Relaxed crystal structures

Cu15Ge4 (I-43d), relaxed in r2SCAN:
{"group": "I-43d", "cell": {"a": 9.778}, "sites": [["Cu", "12a", 0.375, 0, 0.25], ["Cu", "48e", 0.0377, 0.3926, 0.1659], ["Ge", "16c", 0.2048, 0.2048, 0.2048]]}

Cu15Ge4 (I-43d), relaxed in PBEsol:
{"group": "I-43d", "cell": {"a": 9.738}, "sites": [["Cu", "12a", 0.375, 0, 0.25], ["Cu", "48e", 0.0375, 0.3931, 0.1665], ["Ge", "16c", 0.2047, 0.2047, 0.2047]]}

Cu15Sn4 (I-43d), relaxed in r2SCAN:
{"group": "I-43d", "cell": {"a": 10.16}, "sites": [["Cu", "12a", 0.375, 0, 0.25], ["Cu", "48e", 0.036, 0.4014, 0.1715], ["Sn", "16c", 0.2033, 0.2033, 0.2033]]}

Li15Sn4 (I-43d), relaxed in r2SCAN:
{"group": "I-43d", "cell": {"a": 11.267}, "sites": [["Li", "12a", 0.375, 0, 0.25], ["Li", "48e", 0.0342, 0.3777, 0.1568], ["Sn", "16c", 0.2095, 0.2095, 0.2095]]}
